Relaxed structures from a DFT study of an O vacancy holding one H in amorphous In-Ga-Zn oxide (In:Ga:Zn = 1:1:2)

They can include metastable forms and reference structures, such as a clean host or a free molecule. Learned potentials proposed many of the starting structures, and made any amorphous part.

A periodic cell (Ga18HIn18O89Zn36, charge +1), relaxed in r2SCAN:
162
Lattice="12.8336 0 0 0 12.8336 0 0 0 12.8336" pbc="T T T"
O 2.222 12.585 0.002
O 3.077 6.925 0.085
Zn 4.894 7.86 0.089
O 7.844 9.325 0.079
Zn 5.751 12.35 0.096
O 11.484 5.328 0.164
O 8.156 5.892 0.205
Zn 11.803 1.672 0.476
O 7.632 12.696 0.695
Zn 8.156 7.602 1.042
Ga 8.318 1.648 1.123
O 3.613 2.137 1.099
O 0.687 6.994 1.145
O 12.504 12.741 1.113
O 10.159 7.82 1.247
Ga 2.111 1.095 1.344
O 0.812 2.457 1.284
O 1.709 9.966 1.31
Zn 3.101 11.224 1.277
O 10.142 1.399 1.382
O 9.946 10.67 1.384
Zn 7.945 10.805 1.418
O 5.58 4.604 1.476
O 4.895 11.536 1.603
Ga 2.325 6.411 1.705
O 5.325 7.733 1.919
In 11.641 6.497 1.955
In 10.8 12.403 2.237
Zn 4.153 3.54 2.261
O 2.571 4.83 2.645
Zn 10.429 9.204 2.593
O 7.877 2.177 2.815
Zn 0.731 3.641 2.795
In 6.287 5.986 2.82
O 2.482 0.092 2.882
O 7.906 7.224 2.905
Zn 1.123 8.958 2.901
O 2.599 7.586 3.146
O 7.092 10.521 3.121
O 12.094 8.455 3.202
O 12.175 5.002 3.263
Ga 5.379 11.135 3.331
Ga 4.378 8.169 3.404
O 9.232 12.421 3.625
Zn 1.049 11.988 3.683
Zn 6.551 2.912 3.933
O 12.1 12.544 3.883
O 4.651 2.779 4.033
O 4.216 9.857 4.033
Zn 3.754 0.904 4.19
O 9.435 9.4 4.285
Ga 8.433 10.944 4.316
In 9.094 1.511 4.434
O 4.857 6.623 4.388
O 7.044 4.83 4.471
Ga 8.461 7.829 4.528
O 1.097 10.219 4.452
In 2.933 5.739 4.599
O 5.273 12.497 4.554
O 0.787 3.337 4.719
Zn 11.977 9.513 4.848
O 9.78 6.553 4.93
Ga 12.594 4.838 5.08
Ga 8.817 5.013 5.211
O 1.077 6.172 5.341
O 9.355 3.324 5.364
Zn 2.765 9.994 5.439
O 7.207 1.559 5.567
O 7.085 7.842 5.722
Ga 11.712 12.608 5.674
O 3.085 1.439 5.915
O 10.294 0.849 6.044
O 7.74 11.382 5.964
Ga 6.47 12.763 5.952
Zn 1.285 2.139 6.132
O 11.149 10.875 6.069
In 4.422 2.905 6.286
O 3.783 4.948 6.301
In 6.124 5.895 6.297
O 12.157 8.232 6.344
O 2.765 8.213 6.403
O 0.433 0.364 6.48
O 11.663 4.992 6.64
Zn 10.772 6.774 6.622
Ga 1.02 7.52 6.583
O 2.934 11.478 6.687
Zn 7.912 2.945 6.84
O 8.162 5.365 6.928
Zn 7.074 9.288 7.002
O 6.136 3.74 7.101
Zn 9.413 11.316 7.161
O 5.195 9.684 7.361
Zn 11.879 9.824 7.547
Ga 1.459 12.156 7.618
O 5.714 12.611 7.633
Ga 4.142 8.201 7.711
Ga 4.4 11.306 7.72
O 1.404 3.367 7.752
O 8.781 9.609 7.757
Zn 10.399 1.539 7.856
Zn 2.856 4.667 7.99
O 5.342 6.846 8.017
O 0.709 10.594 8.13
Zn 12.507 4.104 8.162
O 0.768 6.957 8.299
O 8.993 2.849 8.451
O 3.967 2.96 8.459
O 10.084 6.791 8.475
O 10.242 12.443 8.456
In 8.969 5.012 8.819
O 11.797 2.33 8.931
Zn 2.305 2.26 9.12
O 1.709 0.363 9.177
In 5.754 3.537 9.25
O 3.264 8.452 9.329
O 11.515 9.169 9.329
In 9.307 8.718 9.505
O 4.073 11.55 9.54
Ga 2.018 7.154 9.601
O 2.93 5.57 9.688
In 11.83 7.081 9.686
O 6.739 1.771 9.763
Zn 6.235 6.824 9.834
In 5.817 12.788 9.823
O 7.098 5.011 9.859
Zn 12.81 1.031 9.988
O 12.351 5.047 9.987
Zn 0.262 10.276 9.965
O 7.266 8.469 10.068
Ga 10.518 12.062 10.192
In 8.566 2.346 10.59
Zn 11.364 3.453 10.562
Zn 3.6 9.941 10.576
O 9.623 4.232 10.74
O 12.306 12.067 10.7
Zn 2.838 0.061 10.895
O 0.81 7.237 11.014
O 9.589 10.622 10.963
O 9.612 0.616 11.099
O 2.482 2.128 11.067
O 10.177 7.539 11.128
O 6.792 11.441 11.113
O 1.763 10.164 11.242
O 5.005 3.772 11.384
Ga 6.719 9.589 11.408
O 4.731 0.419 11.59
O 12.428 2.238 11.604
In 3.715 5.405 11.568
O 5.511 6.469 11.654
Zn 8.463 12.1 11.847
Zn 0.17 5.513 11.898
O 4.94 9.464 11.883
Zn 4.213 2.193 12.111
Zn 9.82 5.746 12.109
Zn 1.254 3.043 12.21
H 1.694 4.669 12.23
In 6.695 4.632 12.442
O 7.742 2.705 12.546
In 10.258 9.236 12.467
O 12.266 9.613 12.464
In 1.242 8.533 12.607
In 0.423 11.427 12.609

A periodic cell (Ga18HIn18O89Zn36, charge +1), relaxed in HSE06:
162
Lattice="12.8336 0 0 0 12.8336 0 0 0 12.8336" pbc="T T T"
O 2.21 12.593 0.008
O 3.082 6.876 0.075
Zn 4.884 7.841 0.082
O 7.849 9.322 0.079
Zn 5.752 12.37 0.119
O 11.494 5.35 0.163
O 8.156 5.883 0.184
Zn 11.814 1.663 0.478
O 7.634 12.695 0.692
Zn 8.173 7.583 1.038
Ga 8.324 1.645 1.127
O 3.609 2.155 1.091
O 12.483 12.724 1.105
O 0.7 7.024 1.154
O 10.17 7.823 1.243
O 0.816 2.446 1.287
O 1.712 9.959 1.294
Zn 3.093 11.229 1.26
Ga 2.125 1.102 1.352
O 10.142 1.388 1.369
O 9.946 10.671 1.392
Zn 7.948 10.798 1.421
O 5.613 4.595 1.52
O 4.883 11.543 1.613
Ga 2.33 6.41 1.698
In 11.656 6.511 1.939
O 5.313 7.724 1.917
In 10.79 12.404 2.233
Zn 4.154 3.543 2.271
Zn 10.421 9.2 2.6
O 2.575 4.841 2.655
O 7.884 2.159 2.82
Zn 0.718 3.645 2.79
In 6.277 6.003 2.843
O 2.479 0.114 2.894
O 7.893 7.23 2.905
Zn 1.126 8.959 2.889
O 2.605 7.584 3.137
O 7.087 10.544 3.123
O 12.094 8.471 3.199
O 12.184 5.032 3.253
Ga 5.375 11.142 3.337
Ga 4.376 8.175 3.396
O 9.24 12.423 3.633
Zn 1.047 11.998 3.687
Zn 6.57 2.926 3.932
O 12.085 12.505 3.876
O 4.668 2.779 4.037
O 4.227 9.854 4.034
Zn 3.769 0.909 4.205
O 9.41 9.401 4.279
Ga 8.429 10.951 4.314
In 9.085 1.499 4.447
O 4.853 6.638 4.389
O 1.12 10.22 4.441
O 7.039 4.848 4.479
Ga 8.454 7.828 4.527
In 2.942 5.762 4.593
O 5.275 12.489 4.572
O 0.739 3.315 4.706
O 9.764 6.555 4.938
Zn 12.015 9.519 4.852
Ga 12.598 4.84 5.066
Ga 8.813 5.014 5.207
O 9.333 3.323 5.338
O 1.094 6.158 5.347
Zn 2.775 9.995 5.447
O 7.213 1.544 5.578
O 7.092 7.827 5.733
Ga 11.707 12.602 5.665
O 3.095 1.468 5.919
O 10.316 0.867 6.033
O 7.747 11.386 5.962
Ga 6.473 12.757 5.968
Zn 1.282 2.141 6.123
O 11.153 10.871 6.074
In 4.415 2.936 6.276
O 3.772 4.957 6.288
In 6.143 5.896 6.315
O 12.171 8.226 6.34
O 0.445 0.344 6.448
O 2.759 8.213 6.418
O 11.672 4.996 6.624
Zn 10.773 6.768 6.624
Ga 1.023 7.503 6.587
O 2.94 11.474 6.707
Zn 7.91 2.956 6.83
O 8.169 5.344 6.929
Zn 7.067 9.268 7.017
O 6.127 3.744 7.09
Zn 9.413 11.295 7.166
O 5.188 9.681 7.381
Zn 11.898 9.812 7.543
Ga 1.456 12.16 7.613
O 1.408 3.367 7.748
Ga 4.138 8.198 7.718
Ga 4.402 11.304 7.739
O 5.726 12.593 7.651
O 8.767 9.603 7.782
Zn 10.383 1.531 7.862
Zn 2.855 4.673 7.987
O 5.344 6.851 8.011
O 0.703 10.61 8.14
Zn 12.511 4.103 8.152
O 0.761 6.964 8.304
O 8.975 2.844 8.455
O 3.979 2.991 8.457
O 10.078 6.775 8.483
O 10.233 12.436 8.457
In 8.967 4.999 8.817
O 11.793 2.333 8.919
Zn 2.329 2.252 9.098
O 1.701 0.373 9.166
In 5.769 3.529 9.241
O 3.257 8.444 9.331
O 11.509 9.159 9.322
In 9.31 8.713 9.513
Ga 2.004 7.159 9.607
O 4.073 11.557 9.554
O 2.916 5.58 9.691
In 11.819 7.083 9.683
O 6.725 1.767 9.778
O 7.097 5.006 9.819
Zn 6.255 6.818 9.841
In 5.822 12.779 9.836
Zn 12.803 1.035 9.984
O 12.337 5.059 9.979
Zn 0.246 10.287 9.968
O 7.281 8.463 10.081
Ga 10.505 12.066 10.192
Zn 11.367 3.451 10.545
In 8.548 2.35 10.595
Zn 3.596 9.933 10.579
O 9.618 4.215 10.73
O 12.291 12.074 10.703
Zn 2.843 0.069 10.895
O 0.799 7.253 11.014
O 9.596 10.623 10.971
O 9.586 0.62 11.076
O 2.493 2.122 11.055
O 10.183 7.552 11.128
O 6.794 11.431 11.102
O 1.753 10.166 11.248
O 5.019 3.779 11.394
Ga 6.724 9.585 11.411
In 3.734 5.404 11.541
O 4.741 0.418 11.596
O 12.425 2.241 11.601
O 5.524 6.45 11.658
Zn 8.457 12.097 11.841
Zn 0.17 5.518 11.878
O 4.947 9.445 11.874
Zn 4.216 2.195 12.102
Zn 9.825 5.735 12.101
Zn 1.261 3.021 12.206
H 1.69 4.664 12.224
In 6.687 4.619 12.487
In 10.257 9.241 12.471
O 12.255 9.634 12.461
O 7.742 2.706 12.555
In 1.209 8.546 12.603
In 0.417 11.436 12.603

A periodic cell (Ga18HIn18O89Zn36, charge -1), relaxed in r2SCAN:
162
Lattice="12.8336 0 0 0 12.8336 0 0 0 12.8336" pbc="T T T"
O 7.878 9.346 0.044
Zn 5.719 12.27 0.041
O 2.212 12.618 0.039
O 11.448 5.34 0.155
O 8.173 5.841 0.289
Zn 11.772 1.667 0.457
O 7.609 12.668 0.689
Zn 8.191 7.605 0.987
Ga 8.287 1.622 1.117
O 3.607 2.179 1.109
O 0.855 6.916 1.064
O 12.448 12.746 1.089
O 10.187 7.816 1.239
O 0.778 2.461 1.273
O 1.703 9.996 1.32
Zn 3.086 11.247 1.275
Ga 2.114 1.136 1.358
O 10.107 1.386 1.358
O 9.93 10.66 1.414
Zn 7.937 10.787 1.417
Ga 2.498 6.149 1.538
O 4.867 11.601 1.622
O 5.777 4.405 1.761
O 5.168 7.72 1.783
In 11.755 6.519 1.888
In 10.768 12.406 2.24
Zn 4.039 3.565 2.329
Zn 10.451 9.182 2.599
O 7.827 2.13 2.811
Zn 0.697 3.62 2.826
O 2.497 4.728 2.836
In 6.251 6.123 2.809
Zn 1.165 8.871 2.843
O 2.467 0.162 2.925
O 7.804 7.43 2.864
O 2.584 7.473 3.033
O 7.062 10.537 3.114
O 12.161 5.027 3.249
O 12.125 8.417 3.182
Ga 4.288 8.191 3.307
Ga 5.353 11.16 3.333
Zn 6.49 3.219 3.534
Zn 1.068 11.95 3.645
O 9.202 12.434 3.639
O 12.101 12.455 3.85
O 4.161 9.87 3.964
O 4.687 2.8 4.076
Zn 3.77 0.948 4.236
O 9.436 9.41 4.277
Ga 8.416 10.94 4.302
O 4.841 6.711 4.361
O 1.12 10.175 4.406
In 8.963 1.505 4.488
O 7.044 4.953 4.456
Ga 8.439 7.855 4.517
In 2.905 5.851 4.64
O 5.244 12.482 4.594
O 0.584 3.251 4.74
O 9.747 6.57 4.897
Zn 12.065 9.482 4.851
Ga 12.544 4.844 5.068
Ga 8.79 5.03 5.238
O 9.268 3.328 5.386
O 1.03 6.155 5.399
Zn 2.765 9.985 5.436
Ga 11.706 12.61 5.63
O 7.233 1.469 5.737
O 7.083 7.869 5.732
O 3.083 1.514 5.948
O 10.306 0.865 6.001
O 11.141 10.868 6.029
O 7.706 11.32 5.96
Ga 6.434 12.716 6.005
Zn 1.274 2.186 6.159
In 4.406 3.015 6.294
In 6.121 5.947 6.336
O 2.773 8.171 6.319
O 0.434 0.373 6.417
O 3.743 5.05 6.366
O 12.184 8.216 6.39
O 11.597 5.008 6.624
Zn 10.739 6.797 6.593
Ga 1.045 7.476 6.687
O 2.936 11.478 6.677
Zn 7.83 2.941 6.886
O 8.166 5.439 6.945
Zn 7.057 9.33 6.997
O 6.113 3.833 7.143
Zn 9.403 11.305 7.131
O 5.168 9.692 7.304
Zn 11.834 9.844 7.528
Ga 1.451 12.185 7.568
Ga 4.109 8.209 7.682
O 5.684 12.557 7.676
Zn 10.361 1.557 7.81
O 1.406 3.433 7.774
O 8.777 9.608 7.758
Ga 4.352 11.27 7.784
Zn 12.478 4.112 8.127
Zn 2.824 4.791 8.136
O 5.332 6.893 8.06
O 0.668 10.633 8.055
O 0.958 6.935 8.411
O 10.19 12.459 8.421
O 8.985 2.877 8.452
O 3.942 3.025 8.474
O 10.077 6.826 8.455
In 8.958 5.041 8.827
O 11.78 2.316 8.876
O 1.692 0.386 9.122
Zn 2.3 2.283 9.121
O 3.174 8.624 9.194
In 5.664 3.664 9.338
O 11.503 9.204 9.312
In 9.298 8.707 9.5
In 11.876 7.103 9.583
O 4.04 11.563 9.588
O 6.671 1.861 9.736
In 5.778 0.022 9.816
Zn 12.796 1.029 9.937
O 12.226 5.034 9.902
O 7.093 5.077 9.868
O 3.048 5.614 9.885
Zn 6.172 6.845 9.928
Ga 2.166 7.237 9.907
Zn 0.272 10.332 9.896
O 7.235 8.504 10.054
Ga 10.483 12.09 10.156
Zn 11.314 3.424 10.514
In 8.502 2.376 10.577
O 9.584 4.235 10.749
Zn 3.572 9.877 10.65
O 12.265 12.087 10.659
Zn 2.822 0.007 10.89
O 0.597 7.271 11
O 9.594 10.651 10.971
O 6.876 11.532 11.01
O 9.598 0.665 11.056
O 2.444 2.072 11.068
O 10.135 7.555 11.115
O 1.709 10.352 11.201
Ga 6.782 9.692 11.361
O 4.99 3.849 11.47
O 4.72 0.451 11.602
O 12.358 2.197 11.563
Zn 0.091 5.508 11.821
O 5.565 6.51 11.796
O 3.032 7.775 11.796
O 5.04 9.77 11.942
Zn 8.495 12.15 11.862
In 3.645 5.554 11.952
Zn 4.175 2.239 12.098
H 1.473 4.615 12.057
Zn 9.798 5.761 12.095
Zn 1.179 3.025 12.156
In 6.662 4.627 12.542
In 10.267 9.242 12.455
O 7.711 2.693 12.558
In 1.237 8.571 12.569
O 12.259 9.641 12.553
In 0.405 11.467 12.582
Zn 4.787 8.056 12.777

A periodic cell (Ga18HIn18O89Zn36, charge -1), relaxed in HSE06:
162
Lattice="12.8336 0 0 0 12.8336 0 0 0 12.8336" pbc="T T T"
O 7.884 9.348 0.043
O 2.204 12.622 0.047
Zn 5.724 12.337 0.09
O 11.443 5.348 0.158
O 8.163 5.843 0.259
Zn 11.788 1.655 0.465
O 7.614 12.675 0.687
O 0.851 6.911 1.044
Zn 8.204 7.595 0.986
Ga 8.298 1.629 1.123
O 3.618 2.182 1.106
O 12.431 12.723 1.083
O 10.197 7.818 1.233
O 0.789 2.445 1.279
O 1.708 9.985 1.303
Zn 3.082 11.247 1.259
Ga 2.133 1.138 1.365
O 10.11 1.379 1.355
O 9.934 10.663 1.421
Zn 7.943 10.781 1.418
Ga 2.493 6.152 1.523
O 4.86 11.603 1.634
O 5.789 4.427 1.778
O 5.161 7.722 1.786
In 11.761 6.523 1.877
In 10.76 12.407 2.241
Zn 4.048 3.567 2.329
Zn 10.445 9.177 2.6
O 7.834 2.125 2.816
Zn 0.695 3.626 2.82
O 2.506 4.737 2.827
In 6.233 6.144 2.828
Zn 1.163 8.885 2.836
O 2.467 0.177 2.936
O 7.801 7.417 2.861
O 2.575 7.473 3.015
O 7.06 10.555 3.114
O 12.171 5.047 3.243
O 12.126 8.426 3.176
Ga 4.268 8.194 3.295
Ga 5.35 11.159 3.34
Zn 6.508 3.241 3.525
O 9.207 12.435 3.648
Zn 1.06 11.974 3.656
O 12.085 12.445 3.847
O 4.163 9.867 3.96
O 4.705 2.804 4.073
Zn 3.792 0.953 4.246
O 9.416 9.406 4.268
Ga 8.414 10.943 4.3
O 4.82 6.722 4.352
O 1.131 10.187 4.399
In 8.958 1.494 4.498
O 7.033 4.976 4.462
Ga 8.431 7.851 4.512
In 2.907 5.848 4.624
O 5.25 12.47 4.61
O 0.583 3.256 4.731
O 9.732 6.571 4.906
Zn 12.09 9.48 4.854
Ga 12.559 4.85 5.058
Ga 8.779 5.034 5.234
O 9.237 3.33 5.36
O 1.048 6.155 5.395
Zn 2.769 9.993 5.442
Ga 11.7 12.608 5.627
O 7.083 7.856 5.731
O 7.253 1.438 5.754
O 3.096 1.54 5.946
O 10.325 0.887 5.993
O 11.144 10.867 6.034
O 7.709 11.307 5.961
Ga 6.439 12.699 6.021
Zn 1.276 2.186 6.149
In 4.4 3.04 6.284
O 3.732 5.053 6.349
O 2.766 8.186 6.337
O 0.444 0.358 6.391
In 6.138 5.945 6.356
O 12.197 8.21 6.386
O 11.615 5.009 6.61
Zn 10.743 6.785 6.596
Ga 1.052 7.466 6.689
O 2.936 11.476 6.7
Zn 7.824 2.942 6.874
O 8.169 5.426 6.945
Zn 7.053 9.318 6.998
O 6.105 3.833 7.129
Zn 9.404 11.279 7.142
O 5.163 9.695 7.327
Zn 11.857 9.832 7.524
Ga 1.445 12.19 7.57
Ga 4.106 8.212 7.687
O 5.692 12.545 7.692
Zn 10.347 1.549 7.819
O 1.409 3.429 7.773
O 8.767 9.594 7.778
Ga 4.351 11.273 7.801
O 5.328 6.897 8.049
Zn 12.485 4.113 8.129
Zn 2.825 4.789 8.134
O 0.66 10.652 8.074
O 0.953 6.935 8.411
O 10.18 12.45 8.425
O 8.964 2.872 8.454
O 3.954 3.049 8.472
O 10.077 6.804 8.465
In 8.953 5.026 8.822
O 11.774 2.318 8.872
O 1.681 0.398 9.115
Zn 2.322 2.275 9.105
O 3.174 8.61 9.202
In 5.675 3.65 9.335
O 11.496 9.189 9.303
In 9.302 8.692 9.504
In 11.873 7.101 9.583
O 4.038 11.576 9.6
In 5.787 0.007 9.83
O 6.66 1.853 9.755
O 7.086 5.073 9.827
Zn 12.787 1.032 9.94
O 12.219 5.042 9.904
O 3.031 5.612 9.894
Zn 6.186 6.841 9.931
Ga 2.157 7.234 9.91
Zn 0.251 10.339 9.908
O 7.254 8.493 10.07
Ga 10.473 12.093 10.16
Zn 11.315 3.424 10.505
In 8.487 2.379 10.582
O 9.575 4.22 10.736
Zn 3.566 9.872 10.651
O 12.251 12.092 10.668
Zn 2.827 0.014 10.894
O 9.573 0.669 11.04
O 0.589 7.285 10.991
O 9.606 10.653 10.983
O 6.889 11.519 10.986
O 2.454 2.069 11.061
O 10.14 7.565 11.116
O 1.702 10.359 11.207
Ga 6.79 9.69 11.362
O 5.005 3.854 11.472
O 4.736 0.454 11.609
O 12.352 2.2 11.566
Zn 0.085 5.527 11.822
O 5.56 6.496 11.795
O 3.017 7.769 11.804
In 3.651 5.555 11.94
O 5.048 9.744 11.922
Zn 8.488 12.146 11.854
Zn 4.176 2.245 12.089
H 1.462 4.611 12.07
Zn 9.797 5.751 12.086
Zn 1.18 3.007 12.154
In 10.273 9.244 12.454
O 12.26 9.644 12.543
O 7.713 2.7 12.568
In 6.652 4.623 12.57
In 1.231 8.573 12.561
In 0.403 11.463 12.583
Zn 4.782 8.044 12.771

A periodic cell (Ga18HIn18O89Zn36, charge +1), relaxed in r2SCAN:
162
Lattice="12.8336 0 0 0 12.8336 0 0 0 12.8336" pbc="T T T"
Zn 4.824 7.789 0.033
O 2.221 12.585 0.01
O 2.971 7.061 0.11
O 7.868 9.352 0.088
Zn 5.757 12.37 0.11
O 11.359 5.282 0.188
O 8.045 5.944 0.167
Zn 11.886 1.644 0.451
H 11.229 4.368 0.474
O 7.644 12.724 0.687
O 0.571 6.813 1.004
Ga 8.336 1.684 1.105
O 3.642 2.104 1.121
Zn 8.127 7.635 1.053
O 12.513 12.735 1.129
Ga 2.106 1.112 1.33
O 10.174 1.448 1.335
O 0.83 2.489 1.279
O 10.16 7.822 1.264
O 1.703 9.989 1.309
Zn 3.1 11.257 1.298
O 9.951 10.704 1.385
Zn 7.944 10.841 1.421
O 5.589 4.58 1.525
O 4.906 11.538 1.605
Ga 2.244 6.396 1.677
O 5.323 7.744 1.873
In 11.63 6.6 2.11
In 10.786 12.454 2.234
Zn 4.12 3.549 2.258
Zn 10.419 9.251 2.59
O 2.545 4.844 2.659
O 7.909 2.207 2.807
Zn 0.756 3.635 2.814
In 6.265 6.016 2.822
O 2.474 0.097 2.877
O 7.909 7.227 2.907
Zn 1.146 9.055 2.925
O 2.526 7.598 3.098
O 7.097 10.526 3.126
O 12.11 8.496 3.191
O 12.137 4.99 3.263
Ga 4.324 8.179 3.323
Ga 5.377 11.126 3.332
O 9.213 12.447 3.619
Zn 1.032 12.053 3.718
Zn 6.548 2.952 3.872
O 12.065 12.542 3.896
O 4.659 2.78 4.024
O 4.167 9.86 3.979
Zn 3.761 0.91 4.173
O 9.442 9.414 4.285
Ga 8.436 10.961 4.322
O 4.818 6.669 4.353
In 9.072 1.527 4.458
O 7.02 4.858 4.478
Ga 8.459 7.842 4.526
O 1.073 10.265 4.479
In 2.917 5.78 4.602
O 5.263 12.482 4.56
O 0.741 3.321 4.725
O 9.784 6.561 4.918
Zn 11.971 9.546 4.868
Ga 12.567 4.823 5.095
Ga 8.791 5.033 5.217
O 1.043 6.173 5.324
O 9.326 3.345 5.384
Zn 2.763 10.002 5.435
O 7.184 1.566 5.571
O 7.078 7.854 5.708
Ga 11.683 12.618 5.689
O 3.087 1.457 5.893
O 7.744 11.396 5.968
Ga 6.459 12.765 5.955
O 10.284 0.878 6.059
Zn 1.289 2.142 6.141
O 11.115 10.886 6.088
In 4.444 2.912 6.27
O 3.795 4.96 6.278
In 6.105 5.907 6.306
O 12.131 8.238 6.34
O 2.742 8.204 6.368
O 0.43 0.359 6.451
Zn 10.75 6.773 6.639
Ga 0.994 7.519 6.578
O 11.653 4.998 6.663
O 2.915 11.482 6.685
Zn 7.893 2.936 6.856
O 8.154 5.427 6.927
Zn 7.048 9.279 7.005
O 6.139 3.762 7.124
Zn 9.383 11.321 7.197
O 5.168 9.702 7.318
Zn 11.845 9.822 7.562
Ga 1.434 12.155 7.611
O 5.705 12.612 7.633
Ga 4.119 8.219 7.685
Ga 4.381 11.319 7.718
O 1.397 3.372 7.751
O 8.731 9.623 7.801
Zn 10.403 1.555 7.878
Zn 2.859 4.667 7.971
O 5.34 6.891 8.005
O 0.676 10.598 8.124
Zn 12.52 4.129 8.193
O 0.761 6.955 8.291
O 3.959 2.943 8.428
O 8.992 2.872 8.458
O 10.08 6.798 8.502
O 10.246 12.454 8.463
In 8.925 5.031 8.814
O 11.806 2.34 8.952
Zn 2.313 2.245 9.111
O 1.694 0.357 9.162
In 5.716 3.536 9.278
O 3.225 8.506 9.281
O 11.495 9.174 9.348
In 9.283 8.702 9.525
O 4.065 11.552 9.539
O 3.008 5.613 9.623
Ga 2.04 7.154 9.58
O 6.739 1.765 9.745
In 11.848 7.09 9.697
In 5.817 12.782 9.824
O 7.073 5.017 9.878
Zn 6.101 6.792 9.884
O 12.37 5.074 10.048
Zn 0.264 10.291 9.966
Zn 0.016 1.076 10.05
O 7.259 8.388 10.137
Ga 10.529 12.087 10.202
Zn 11.365 3.477 10.548
In 8.544 2.371 10.594
Zn 3.601 9.936 10.577
O 9.623 4.261 10.739
O 12.311 12.094 10.731
Zn 2.83 0.029 10.888
O 0.821 7.265 10.99
O 9.602 10.636 10.968
O 9.607 0.641 11.094
O 2.45 2.075 11.065
O 6.799 11.424 11.103
O 10.193 7.545 11.161
O 1.759 10.185 11.242
O 4.968 3.713 11.355
Ga 6.716 9.576 11.423
O 4.73 0.392 11.592
O 12.483 2.344 11.629
In 3.411 5.206 11.635
O 5.275 6.34 11.635
Zn 8.457 12.113 11.828
O 4.94 9.431 11.869
Zn 0.359 5.513 11.951
Zn 9.651 5.825 11.998
Zn 4.191 2.158 12.115
Zn 1.36 3.235 12.171
In 6.572 4.653 12.428
O 7.747 2.756 12.548
In 10.262 9.265 12.48
O 12.277 9.591 12.502
In 1.275 8.526 12.611
In 0.434 11.41 12.627

A periodic cell (Ga18HIn18O89Zn36, charge +1), relaxed in HSE06:
162
Lattice="12.8336 0 0 0 12.8336 0 0 0 12.8336" pbc="T T T"
Zn 4.813 7.787 0.026
O 2.209 12.594 0.018
O 8.045 5.936 0.14
O 2.959 7.068 0.096
O 7.872 9.348 0.086
Zn 5.755 12.392 0.139
O 11.373 5.291 0.182
Zn 11.891 1.631 0.451
H 11.25 4.385 0.477
O 7.644 12.72 0.684
O 0.578 6.835 1.007
Zn 8.145 7.613 1.044
Ga 8.339 1.68 1.109
O 3.638 2.123 1.11
O 12.491 12.716 1.119
Ga 2.12 1.118 1.339
O 10.171 1.435 1.327
O 0.834 2.478 1.284
O 10.171 7.821 1.262
O 1.699 9.986 1.297
Zn 3.088 11.265 1.291
O 9.953 10.7 1.392
Zn 7.948 10.831 1.423
O 5.621 4.576 1.562
O 4.892 11.545 1.618
Ga 2.248 6.407 1.667
O 5.302 7.734 1.871
In 11.648 6.619 2.101
In 10.777 12.452 2.231
Zn 4.127 3.553 2.262
Zn 10.406 9.244 2.598
O 2.552 4.861 2.656
O 7.913 2.187 2.812
Zn 0.75 3.647 2.805
In 6.251 6.038 2.841
O 2.469 0.119 2.89
O 7.892 7.237 2.903
Zn 1.143 9.06 2.917
O 2.523 7.603 3.09
O 7.092 10.547 3.127
O 12.106 8.506 3.189
O 12.142 5.018 3.254
Ga 4.313 8.185 3.317
Ga 5.373 11.131 3.339
O 9.222 12.447 3.627
Zn 1.029 12.067 3.73
Zn 6.565 2.976 3.863
O 12.05 12.511 3.888
O 4.677 2.784 4.024
O 4.174 9.858 3.982
Zn 3.781 0.916 4.185
O 4.806 6.683 4.348
O 9.416 9.412 4.28
Ga 8.431 10.967 4.321
In 9.059 1.513 4.472
O 7.013 4.88 4.484
Ga 8.448 7.84 4.524
O 1.09 10.268 4.471
In 2.924 5.79 4.592
O 5.266 12.473 4.578
O 0.715 3.312 4.709
O 9.765 6.562 4.927
Zn 12.001 9.55 4.874
Ga 12.576 4.827 5.081
Ga 8.784 5.034 5.216
O 1.061 6.165 5.325
O 9.298 3.343 5.357
Zn 2.77 10.005 5.444
O 7.191 1.548 5.586
O 7.081 7.836 5.718
Ga 11.677 12.614 5.68
O 3.099 1.484 5.894
O 10.305 0.898 6.049
O 7.751 11.398 5.967
Ga 6.461 12.756 5.971
Zn 1.29 2.144 6.127
O 11.118 10.883 6.092
In 4.439 2.939 6.261
O 3.787 4.966 6.263
In 6.123 5.904 6.329
O 12.145 8.233 6.336
O 0.443 0.34 6.416
O 2.737 8.208 6.384
O 11.665 5 6.645
Zn 10.752 6.765 6.64
Ga 0.999 7.505 6.58
O 2.918 11.478 6.708
Zn 7.887 2.942 6.849
O 8.159 5.405 6.931
Zn 7.04 9.255 7.022
O 6.129 3.766 7.116
Zn 9.382 11.299 7.203
O 5.163 9.699 7.342
Zn 11.864 9.812 7.56
Ga 1.429 12.159 7.607
O 1.402 3.371 7.744
Ga 4.115 8.216 7.692
Ga 4.383 11.316 7.738
O 5.715 12.594 7.652
O 8.719 9.613 7.823
Zn 10.387 1.546 7.887
Zn 2.86 4.67 7.969
O 5.34 6.894 8.002
O 0.668 10.616 8.139
Zn 12.524 4.123 8.181
O 0.756 6.958 8.293
O 3.971 2.969 8.424
O 8.973 2.865 8.464
O 10.076 6.779 8.511
O 10.236 12.445 8.466
In 8.921 5.016 8.814
O 11.801 2.343 8.944
O 1.683 0.368 9.149
Zn 2.335 2.237 9.088
In 5.725 3.528 9.279
O 3.219 8.5 9.282
O 11.489 9.159 9.341
In 9.287 8.691 9.529
O 2.996 5.622 9.624
Ga 2.029 7.158 9.581
O 4.065 11.563 9.553
In 11.841 7.089 9.693
O 6.727 1.762 9.761
O 7.07 5.011 9.847
In 5.823 12.774 9.837
Zn 6.116 6.783 9.896
Zn 0.007 1.077 10.047
O 12.366 5.084 10.044
Zn 0.249 10.299 9.975
O 7.274 8.38 10.146
Ga 10.518 12.088 10.204
Zn 11.374 3.479 10.539
In 8.528 2.372 10.601
Zn 3.6 9.931 10.575
O 9.62 4.244 10.729
O 12.297 12.099 10.736
Zn 2.834 0.037 10.889
O 2.464 2.069 11.049
O 0.81 7.282 10.983
O 9.613 10.635 10.981
O 9.583 0.643 11.074
O 6.811 11.415 11.079
O 10.196 7.552 11.16
O 1.756 10.19 11.249
O 4.981 3.721 11.361
Ga 6.728 9.575 11.42
O 4.742 0.39 11.6
O 12.48 2.344 11.63
In 3.418 5.208 11.618
O 5.275 6.323 11.647
Zn 8.452 12.108 11.824
Zn 0.365 5.529 11.931
O 4.954 9.419 11.853
Zn 9.659 5.814 11.986
Zn 4.195 2.159 12.103
Zn 1.368 3.203 12.176
In 6.564 4.644 12.462
In 10.27 9.266 12.482
O 12.277 9.6 12.493
O 7.744 2.753 12.556
In 1.266 8.534 12.604
In 0.43 11.412 12.628
